Relaxed structures: Fm-3m Cu(111) on P63mc InN(10-10)

11 cells of Cu(111) on 3 of InN(10-10), with [2-31] along [1-21-3]; the film is strained by +3.9% and −3.5% in the plane and +0.1% along its normal. The learned potential PET-MAD placed the film on the substrate, for up to three pairs of terminations. DFT then relaxed up to 6 Å on each side of the interface, with the rest of the substrate held and the rest of the film rigid, and the same atoms of each slab alone.

The interface (Cu66In48N48), relaxed in r2SCAN+rVV10:
162
Lattice="3.5404 5.723 0 -7.0808 5.723 0 0 0 48" pbc="T T F"
N -1.771 3.538 6.619
N 1.769 3.538 6.619
N -1.771 9.261 6.619
In -5.313 5.551 6.908
In -1.772 5.551 6.908
In 1.768 5.551 6.908
In -3.54 2.881 7.55
In 0 2.881 7.55
In -3.54 8.604 7.55
N -0.002 0.724 7.634
N -3.542 6.447 7.634
N -0.002 6.447 7.634
N -3.541 3.559 9.667
N -0.001 3.559 9.667
In -3.542 5.714 9.735
In -0.001 5.714 9.735
N -3.541 9.282 9.667
In -3.542 11.437 9.735
In -1.771 2.888 10.684
In 1.77 2.888 10.684
N -5.312 6.438 10.695
N -1.772 6.438 10.695
N 1.769 6.438 10.695
In -1.771 8.611 10.684
N -1.77 3.566 12.74
N 1.77 3.566 12.74
In -5.311 5.734 12.74
In -1.77 5.734 12.74
In 1.77 5.734 12.74
N -1.77 9.289 12.74
N 0 0.705 13.762
In -3.54 2.872 13.762
In 0 2.872 13.762
N -3.54 6.428 13.762
N 0 6.428 13.762
In -3.54 8.595 13.762
In 0 0.011 15.806
N -3.54 3.566 15.806
N 0 3.566 15.806
In -3.54 5.734 15.806
In 0 5.734 15.806
N -3.54 9.289 15.806
In -1.77 2.872 16.828
In 1.77 2.872 16.828
N -5.311 6.428 16.828
N -1.77 6.428 16.828
N 1.77 6.428 16.828
In -1.77 8.595 16.828
N -1.77 3.566 18.872
N 1.77 3.566 18.872
In -5.311 5.734 18.872
In -1.77 5.734 18.872
In 1.77 5.734 18.872
N -1.77 9.289 18.872
N 0 0.705 19.894
In -3.54 2.872 19.894
In 0 2.872 19.894
N -3.54 6.428 19.894
N 0 6.428 19.894
In -3.54 8.595 19.894
In 0 0.011 21.938
N -3.54 3.566 21.938
N 0 3.566 21.938
In -3.54 5.734 21.938
In 0 5.734 21.938
N -3.54 9.289 21.938
In -1.77 2.872 22.96
In 1.77 2.872 22.96
N -5.311 6.428 22.96
N -1.77 6.428 22.96
N 1.77 6.428 22.96
In -1.77 8.595 22.96
N -1.763 3.579 24.987
N 1.771 3.575 24.988
In -5.317 5.745 25.018
In -1.766 5.743 25.015
In 1.772 5.738 25.009
N -1.766 9.302 24.987
In -3.534 2.872 25.974
In 0.003 2.874 25.988
N -3.541 6.433 26.038
In -3.536 8.595 25.975
N -0.012 0.71 26.061
N 0.012 6.431 26.054
N -3.524 3.594 27.994
N 0.016 3.589 28.015
N -3.528 9.326 27.993
In -0.028 0.037 28.131
In -3.544 5.76 28.104
In 0.011 5.755 28.118
In -1.768 2.934 29.035
In -5.277 8.626 29.021
In -1.756 8.633 29.003
N -5.32 6.45 29.102
N -1.766 6.464 29.088
N 1.762 6.428 29.288
Cu 0.772 5.717 31.04
Cu -5.667 6.231 31.034
Cu -1.561 6.71 31.051
Cu -0.907 1.544 31.168
Cu -4.118 10.35 31.23
Cu -3.199 2.653 31.322
Cu -1.213 4.147 31.319
Cu -3.456 5.169 31.278
Cu -3.789 7.865 31.309
Cu 0.995 3.137 31.419
Cu -1.875 9.406 31.421
Cu -0.098 0.352 33.201
Cu -0.748 5.585 33.206
Cu -0.463 2.905 33.327
Cu -2.709 3.998 33.339
Cu 1.467 4.559 33.302
Cu -4.952 5.082 33.313
Cu -3.001 6.584 33.266
Cu 1.167 7.082 33.261
Cu -5.263 7.588 33.317
Cu -1.092 8.1 33.309
Cu -3.366 9.21 33.354
Cu 0.316 1.717 35.346
Cu -1.948 2.76 35.341
Cu -4.205 3.811 35.337
Cu -0.022 4.339 35.322
Cu -2.251 5.382 35.334
Cu 1.931 5.901 35.334
Cu -0.324 6.92 35.344
Cu -2.584 7.969 35.343
Cu -4.854 9.02 35.34
Cu -2.907 10.596 35.343
Cu -4.502 6.416 35.365
Cu -1.182 1.552 37.395
Cu 0.749 3.113 37.395
Cu -1.504 4.154 37.395
Cu 2.68 4.674 37.395
Cu -3.757 5.194 37.395
Cu 0.427 5.715 37.395
Cu -6.01 6.235 37.395
Cu -1.826 6.755 37.395
Cu -4.079 7.796 37.395
Cu 0.105 8.316 37.395
Cu -2.148 9.356 37.395
Cu -0.749 2.927 39.426
Cu -3.002 3.968 39.426
Cu 1.182 4.488 39.426
Cu -5.255 5.008 39.426
Cu -1.071 5.529 39.426
Cu 3.113 6.049 39.426
Cu -3.324 6.569 39.426
Cu 0.86 7.09 39.426
Cu -5.577 7.61 39.426
Cu -1.392 8.13 39.426
Cu -3.646 9.171 39.426
Cu 0.01 1.7 41.449
Cu -2.243 2.74 41.449
Cu 1.941 3.261 41.449
Cu -4.496 3.781 41.449
Cu -0.312 4.301 41.449
Cu -2.565 5.342 41.449
Cu 1.619 5.862 41.449
Cu -4.818 6.382 41.449
Cu -0.634 6.903 41.449
Cu -2.887 7.943 41.449
Cu -3.209 10.544 41.449

The strained slab of Fm-3m Cu(111) alone (Cu66), relaxed in r2SCAN+rVV10:
66
Lattice="3.5404 5.723 0 -7.0808 5.723 0 0 0 24" pbc="T T F"
Cu -0.882 1.57 6.905
Cu -3.135 2.611 6.905
Cu 1.049 3.131 6.905
Cu -1.204 4.172 6.905
Cu -3.457 5.212 6.905
Cu 0.728 5.733 6.905
Cu -5.71 6.253 6.905
Cu -1.526 6.773 6.905
Cu -3.778 7.814 6.905
Cu -1.847 9.374 6.905
Cu -4.1 10.415 6.905
Cu -0.12 0.343 8.93
Cu -0.442 2.944 8.93
Cu -2.695 3.985 8.93
Cu 1.489 4.505 8.93
Cu -4.948 5.025 8.93
Cu -0.764 5.546 8.93
Cu -3.017 6.586 8.93
Cu 1.168 7.106 8.93
Cu -5.27 7.627 8.93
Cu -1.085 8.147 8.93
Cu -3.338 9.188 8.93
Cu 0.309 1.723 10.967
Cu -1.944 2.764 10.967
Cu -4.197 3.804 10.967
Cu -0.013 4.325 10.967
Cu -2.266 5.365 10.967
Cu 1.918 5.886 10.967
Cu -4.519 6.406 10.967
Cu -0.335 6.926 10.967
Cu -2.588 7.967 10.967
Cu -4.841 9.007 10.967
Cu -2.909 10.568 10.967
Cu -1.192 1.538 13.012
Cu 0.739 3.099 13.012
Cu -1.514 4.14 13.012
Cu 2.67 4.66 13.012
Cu -3.767 5.18 13.012
Cu 0.417 5.7 13.012
Cu -6.02 6.221 13.012
Cu -1.836 6.741 13.012
Cu -4.089 7.782 13.012
Cu 0.095 8.302 13.012
Cu -2.158 9.342 13.012
Cu -0.759 2.913 15.043
Cu -3.012 3.954 15.043
Cu 1.172 4.474 15.043
Cu -5.265 4.994 15.043
Cu -1.081 5.515 15.043
Cu 3.103 6.035 15.043
Cu -3.334 6.555 15.043
Cu 0.85 7.075 15.043
Cu -5.587 7.596 15.043
Cu -1.402 8.116 15.043
Cu -3.655 9.157 15.043
Cu 0 1.686 17.066
Cu -2.253 2.726 17.066
Cu 1.931 3.247 17.066
Cu -4.506 3.767 17.066
Cu -0.322 4.287 17.066
Cu -2.575 5.328 17.066
Cu 1.609 5.848 17.066
Cu -4.828 6.368 17.066
Cu -0.644 6.889 17.066
Cu -2.897 7.929 17.066
Cu -3.219 10.53 17.066
